Relaxed structures: P-3m1 NiTe2(0001) on P6/mmm SrPd5(10-10)

9 cells of NiTe2(0001) on 5 of SrPd5(10-10), with [5-4-10] along [1-21-6]; the film is strained by +2.6% and −0.2% in the plane and −1.6% along its normal. The learned potential PET-MAD placed the film on the substrate, for up to three pairs of terminations. DFT then relaxed up to 6 Å on each side of the interface, with the rest of the substrate held and the rest of the film rigid, and the same atoms of each slab alone.

The interface (27 Ni, 75 Pd, 15 Sr and 54 Te atoms), relaxed in r2SCAN+rVV10:
171
Lattice="-8.7808 5.3874 0 -4.3904 -10.7747 0 0 0 40.32" pbc="T T F"
Pd -10.977 -5.389 6.633
Pd -6.586 -5.389 6.633
Pd -2.196 -5.389 6.633
Pd -6.586 -0.001 6.633
Pd -2.196 -0.001 6.633
Sr -8.779 -8.08 6.777
Sr -4.389 -8.08 6.777
Sr -8.779 -2.693 6.777
Sr -4.389 -2.693 6.777
Sr -8.779 2.695 6.777
Pd -8.78 -5.388 8.184
Pd -4.39 -5.388 8.184
Pd -8.78 -0.001 8.184
Pd -4.39 -0.001 8.184
Pd 0.001 -0.001 8.184
Pd -6.583 -6.737 8.958
Pd -10.975 -4.041 8.96
Pd -6.585 -4.041 8.96
Pd -2.195 -4.041 8.96
Pd -6.583 -1.35 8.958
Pd -2.193 -1.35 8.958
Pd -10.974 -1.35 8.958
Pd -6.585 1.347 8.96
Pd -2.195 1.347 8.96
Pd -6.583 4.037 8.958
Pd -4.39 -8.081 9.774
Pd -8.78 -2.693 9.774
Pd -4.39 -2.693 9.774
Pd -8.78 2.694 9.774
Pd -4.39 2.694 9.774
Pd -6.587 -8.083 11.29
Sr -13.169 -5.386 11.297
Sr -8.778 -5.386 11.297
Sr -4.388 -5.386 11.297
Pd -10.977 -2.696 11.29
Pd -6.587 -2.696 11.29
Pd -2.196 -2.696 11.29
Sr -8.778 0.002 11.297
Sr -4.388 0.002 11.297
Pd -6.587 2.692 11.29
Pd -4.39 -8.081 12.833
Pd -8.781 -2.694 12.833
Pd -4.39 -2.694 12.833
Pd -8.781 2.694 12.833
Pd -4.39 2.694 12.833
Pd -6.586 -6.734 13.611
Pd -10.976 -4.04 13.611
Pd -6.586 -4.04 13.611
Pd -2.195 -4.04 13.611
Pd -10.976 -1.347 13.611
Pd -6.586 -1.347 13.611
Pd -2.195 -1.347 13.611
Pd -6.586 1.347 13.611
Pd -2.195 1.347 13.611
Pd -6.586 4.04 13.611
Pd -8.785 -5.383 14.342
Pd -4.402 -5.399 14.442
Pd -8.781 -0.015 14.369
Pd -4.389 0.04 14.426
Pd -13.156 -5.388 14.463
Pd -6.68 -5.293 15.937
Sr -8.767 -2.657 15.905
Sr -4.401 -2.686 15.874
Pd -2.209 -0.16 15.942
Pd -10.953 -0.007 15.935
Pd -6.588 -0.046 15.932
Sr -8.745 2.622 15.881
Sr -4.382 -8.063 15.963
Sr -8.785 -8.023 15.985
Pd -10.889 -5.313 15.96
Pd -4.439 -5.337 17.437
Pd -8.758 5.259 17.37
Pd -8.804 -0.024 17.641
Pd -4.315 -0.045 17.561
Pd -8.809 -5.11 17.757
Pd -6.515 -9.287 17.966
Pd -6.544 1.362 18.144
Pd -10.803 -6.752 18.21
Pd -6.719 -6.645 18.182
Pd -2.182 -3.937 18.161
Pd -6.509 -3.955 18.314
Pd -11.114 -1.27 18.278
Pd -6.569 -1.285 18.33
Pd -11.166 -4.011 18.422
Pd -4.275 -2.503 18.901
Pd -8.671 2.735 18.906
Pd -8.87 -2.554 18.971
Pd -2.042 -1 19.002
Pd -4.632 -7.965 19.272
Pd -4.295 2.292 19.266
Te -4.32 -10.468 20.013
Te -9.354 -4.568 20.481
Te -4.11 -0.199 20.466
Te -7.882 -0.784 20.604
Te -6.539 2.78 20.581
Te -6.87 -7.325 20.704
Te -1.75 -3.228 20.653
Te -2.969 -6.715 20.786
Te -5.538 -3.838 20.751
Ni -11.215 -5.808 21.851
Ni -9.692 -2.249 21.927
Ni -2.06 -1.02 21.896
Ni -8.316 1.407 21.93
Ni -4.84 -8.123 22.044
Ni -5.885 -1.623 21.987
Ni -4.372 1.998 22.007
Ni -7.32 -5.222 22.05
Ni -3.455 -4.597 22.108
Te -11.522 -3.652 23.11
Te -2.209 1.167 23.121
Te -8.693 3.668 23.104
Te -7.69 -3.025 23.243
Te -6.172 0.616 23.22
Te -9.15 -6.591 23.27
Te -3.801 -2.346 23.271
Te -10.019 0.001 23.3
Te -5.218 -5.985 23.427
Te -4.553 -10.296 25.889
Te -6.992 -7.303 25.889
Te -3.09 -6.705 25.889
Te -9.431 -4.31 25.889
Te -5.529 -3.711 25.889
Te -1.626 -3.113 25.889
Te -7.968 -0.718 25.889
Te -4.065 -0.12 25.889
Te -6.504 2.873 25.889
Ni -4.879 -8.091 27.173
Ni -11.221 -5.696 27.173
Ni -7.318 -5.098 27.173
Ni -3.416 -4.499 27.173
Ni -9.757 -2.105 27.173
Ni -5.855 -1.506 27.173
Ni -1.952 -0.907 27.173
Ni -8.294 1.487 27.173
Ni -4.391 2.086 27.173
Te -9.105 -6.485 28.452
Te -5.203 -5.887 28.452
Te -11.544 -3.492 28.452
Te -7.642 -2.894 28.452
Te -3.739 -2.295 28.452
Te -10.081 0.099 28.452
Te -6.178 0.698 28.452
Te -2.276 1.296 28.452
Te -8.618 3.691 28.452
Te -4.556 -10.234 31.149
Te -6.995 -7.241 31.149
Te -3.092 -6.643 31.149
Te -9.434 -4.248 31.149
Te -5.531 -3.65 31.149
Te -1.629 -3.051 31.149
Te -7.97 -0.657 31.149
Te -4.068 -0.058 31.149
Te -6.507 2.935 31.149
Ni -4.879 -8.021 32.407
Ni -11.22 -5.627 32.407
Ni -7.318 -5.028 32.407
Ni -3.415 -4.429 32.407
Ni -9.757 -2.035 32.407
Ni -5.854 -1.436 32.407
Ni -1.952 -0.838 32.407
Ni -8.293 1.556 32.407
Ni -4.391 2.155 32.407
Te -9.105 -6.404 33.707
Te -5.202 -5.805 33.707
Te -11.544 -3.411 33.707
Te -7.641 -2.812 33.707
Te -3.739 -2.214 33.707
Te -10.081 0.181 33.707
Te -6.178 0.779 33.707
Te -2.276 1.378 33.707
Te -8.617 3.772 33.707

The strained slab of P-3m1 NiTe2(0001) alone (27 Ni and 54 Te atoms), relaxed in r2SCAN+rVV10:
81
Lattice="-8.7808 5.3874 0 -4.3904 -10.7747 0 0 0 26.88" pbc="T T F"
Te -4.51 -10.394 6.909
Te -6.949 -7.402 6.909
Te -3.046 -6.803 6.909
Te -9.387 -4.409 6.909
Te -5.485 -3.811 6.91
Te -1.583 -3.212 6.909
Te -7.924 -0.817 6.909
Te -4.021 -0.218 6.909
Te -6.461 2.775 6.909
Ni -4.836 -8.188 8.209
Ni -11.178 -5.793 8.209
Ni -7.275 -5.196 8.21
Ni -3.372 -4.597 8.21
Ni -9.714 -2.202 8.209
Ni -5.811 -1.603 8.209
Ni -1.909 -1.005 8.209
Ni -8.251 1.39 8.209
Ni -4.349 1.988 8.209
Te -9.057 -6.583 9.473
Te -5.154 -5.984 9.473
Te -11.495 -3.589 9.473
Te -7.592 -2.99 9.473
Te -3.69 -2.392 9.473
Te -10.031 0.002 9.473
Te -6.13 0.601 9.473
Te -2.227 1.2 9.473
Te -8.568 3.594 9.473
Te -4.531 -10.301 12.161
Te -6.97 -7.308 12.161
Te -3.067 -6.709 12.161
Te -9.409 -4.315 12.161
Te -5.506 -3.716 12.161
Te -1.604 -3.117 12.161
Te -7.945 -0.723 12.161
Te -4.043 -0.125 12.161
Te -6.482 2.869 12.161
Ni -4.857 -8.095 13.444
Ni -11.198 -5.701 13.444
Ni -7.296 -5.102 13.444
Ni -3.393 -4.504 13.444
Ni -9.735 -2.109 13.444
Ni -5.832 -1.511 13.444
Ni -1.93 -0.912 13.444
Ni -8.271 1.482 13.444
Ni -4.369 2.081 13.444
Te -9.083 -6.49 14.723
Te -5.181 -5.891 14.723
Te -11.522 -3.497 14.723
Te -7.62 -2.898 14.723
Te -3.717 -2.3 14.723
Te -10.059 0.095 14.723
Te -6.156 0.693 14.723
Te -2.253 1.292 14.723
Te -8.595 3.686 14.723
Te -4.533 -10.239 17.42
Te -6.972 -7.246 17.42
Te -3.07 -6.647 17.42
Te -9.411 -4.253 17.42
Te -5.509 -3.654 17.42
Te -1.606 -3.056 17.42
Te -7.948 -0.661 17.42
Te -4.045 -0.063 17.42
Te -6.484 2.93 17.42
Ni -4.856 -8.026 18.678
Ni -11.198 -5.631 18.678
Ni -7.295 -5.033 18.678
Ni -3.393 -4.434 18.678
Ni -9.735 -2.04 18.678
Ni -5.832 -1.441 18.678
Ni -1.929 -0.842 18.678
Ni -8.271 1.552 18.678
Ni -4.369 2.15 18.678
Te -9.083 -6.409 19.979
Te -5.18 -5.81 19.979
Te -11.522 -3.416 19.979
Te -7.619 -2.817 19.979
Te -3.716 -2.218 19.979
Te -10.058 0.176 19.979
Te -6.156 0.775 19.979
Te -2.253 1.373 19.979
Te -8.595 3.768 19.979

The interface (27 Ni, 75 Pd, 15 Sr and 54 Te atoms), relaxed in r2SCAN+rVV10:
171
Lattice="-8.7808 5.3874 0 -4.3904 -10.7747 0 0 0 40.96" pbc="T T F"
Pd -8.78 -5.391 6.751
Pd -4.39 -5.391 6.751
Pd -8.78 -0.003 6.751
Pd -4.39 -0.003 6.751
Pd -8.78 5.384 6.751
Pd -10.973 -6.721 7.344
Pd -6.583 -6.721 7.344
Pd -10.974 -4.06 7.348
Pd -6.584 -4.06 7.348
Pd -2.193 -4.06 7.348
Pd -10.973 -1.334 7.344
Pd -6.583 -1.334 7.344
Pd -2.192 -1.334 7.344
Pd -6.584 1.328 7.348
Pd -2.193 1.328 7.348
Pd -4.388 -8.083 7.979
Pd -8.779 -2.696 7.979
Pd -4.388 -2.696 7.979
Pd -8.779 2.691 7.979
Pd -4.388 2.691 7.979
Pd -6.585 -8.082 9.659
Sr -8.786 -5.387 9.67
Sr -4.396 -5.387 9.67
Pd -10.976 -2.695 9.659
Pd -6.585 -2.695 9.659
Pd -2.195 -2.695 9.659
Sr -8.786 0 9.67
Sr -4.396 0 9.67
Sr -0.005 0 9.67
Pd -6.585 2.693 9.659
Pd -4.39 -8.082 11.21
Pd -8.78 -2.695 11.21
Pd -4.39 -2.695 11.21
Pd -8.78 2.693 11.21
Pd -4.39 2.693 11.21
Pd -6.586 -6.734 11.977
Pd -10.976 -4.04 11.977
Pd -6.586 -4.04 11.977
Pd -2.195 -4.04 11.977
Pd -10.976 -1.347 11.977
Pd -6.586 -1.347 11.977
Pd -2.195 -1.347 11.977
Pd -6.586 1.347 11.977
Pd -2.195 1.347 11.977
Pd -6.586 4.04 11.977
Pd -8.781 -5.387 12.754
Pd -4.39 -5.387 12.754
Pd -8.781 0 12.754
Pd -4.39 0 12.754
Pd 0 0 12.754
Sr -4.396 -8.079 14.275
Pd -10.976 -5.383 14.301
Pd -6.588 -5.413 14.299
Sr -8.774 -2.699 14.287
Sr -4.387 -2.7 14.269
Pd -10.973 -0.008 14.287
Pd -6.584 0.015 14.29
Pd -2.2 0.022 14.289
Sr -8.776 2.701 14.295
Sr -4.399 2.699 14.32
Pd -4.401 -10.758 15.771
Pd -8.787 -5.384 15.795
Pd -4.385 -5.396 15.788
Pd -8.768 0.002 15.768
Pd -4.399 -0.013 15.768
Pd -6.568 -4.055 16.625
Pd -2.167 -4.046 16.625
Pd -10.945 -1.351 16.633
Pd -6.572 -1.361 16.626
Pd -2.196 -1.342 16.613
Pd -11.001 -6.717 16.675
Pd -6.612 -6.716 16.709
Pd -10.982 -4.037 16.666
Pd -6.592 1.359 16.673
Pd -2.243 1.365 16.66
Pd -4.399 -8.065 17.306
Pd -4.361 -2.716 17.33
Pd -8.745 -2.717 17.357
Pd -8.796 2.698 17.409
Pd -4.431 2.714 17.448
Sr -8.667 -0.042 18.74
Sr -4.494 -0.028 18.745
Sr -0.183 0.058 18.735
Sr -8.902 -5.352 18.787
Sr -4.246 -5.419 18.759
Pd -6.454 -2.783 19.047
Pd -10.98 -2.624 19.044
Pd -6.576 -8.09 19.105
Pd -2.204 -2.68 19.056
Pd -6.702 2.768 19.158
Te -4.229 -2.794 20.795
Te -9.015 2.952 20.87
Te -2.518 0.778 21.131
Te -11.703 -4.094 21.171
Te -7.844 -3.468 21.184
Te -10.593 -0.772 21.176
Te -9.579 -7.299 21.274
Te -5.726 -6.708 21.282
Te -6.596 0.069 21.295
Ni -2.007 -3.808 22.327
Ni -4.451 -0.771 22.423
Ni -0.502 -0.196 22.372
Ni -9.789 -5.008 22.541
Ni -5.923 -4.4 22.529
Ni -8.358 -1.381 22.538
Ni -3.494 -7.426 22.583
Ni -6.9 2.19 22.618
Ni -7.387 -8.015 22.655
Te -2.328 -1.623 23.551
Te -3.806 -5.115 23.729
Te -6.167 -2.201 23.78
Te -8.733 0.845 23.789
Te -7.292 4.381 23.751
Te -5.178 -8.82 23.88
Te -7.761 -5.801 23.86
Te -10.069 -2.801 23.867
Te -4.693 1.345 23.922
Te -9.581 -7.138 26.433
Te -5.678 -6.54 26.433
Te -12.02 -4.145 26.433
Te -8.117 -3.547 26.433
Te -4.215 -2.948 26.433
Te -10.556 -0.554 26.433
Te -6.654 0.045 26.433
Te -2.751 0.643 26.433
Te -9.093 3.038 26.433
Ni -7.468 -7.926 27.716
Ni -3.565 -7.327 27.716
Ni -9.907 -4.933 27.716
Ni -6.004 -4.334 27.716
Ni -2.101 -3.736 27.716
Ni -8.443 -1.341 27.716
Ni -4.541 -0.743 27.716
Ni -0.638 -0.144 27.716
Ni -6.98 2.25 27.716
Te -5.352 -8.715 28.996
Te -7.791 -5.722 28.996
Te -3.889 -5.123 28.996
Te -10.23 -2.729 28.996
Te -6.328 -2.13 28.996
Te -2.425 -1.532 28.996
Te -8.767 0.863 28.996
Te -4.864 1.461 28.996
Te -7.303 4.454 28.996
Te -9.583 -7.077 31.692
Te -5.68 -6.478 31.692
Te -12.022 -4.084 31.692
Te -8.12 -3.485 31.692
Te -4.217 -2.886 31.692
Te -10.559 -0.492 31.692
Te -6.656 0.106 31.692
Te -2.754 0.705 31.692
Te -9.095 3.099 31.692
Ni -7.467 -7.856 32.95
Ni -3.564 -7.258 32.95
Ni -9.906 -4.863 32.95
Ni -6.004 -4.265 32.95
Ni -2.101 -3.666 32.95
Ni -8.443 -1.272 32.95
Ni -4.54 -0.673 32.95
Ni -0.638 -0.075 32.95
Ni -6.979 2.32 32.95
Te -5.352 -8.634 34.25
Te -11.693 -6.239 34.25
Te -7.791 -5.641 34.25
Te -3.888 -5.042 34.25
Te -10.23 -2.648 34.25
Te -6.327 -2.049 34.25
Te -2.425 -1.451 34.25
Te -8.766 0.944 34.25
Te -4.864 1.542 34.25
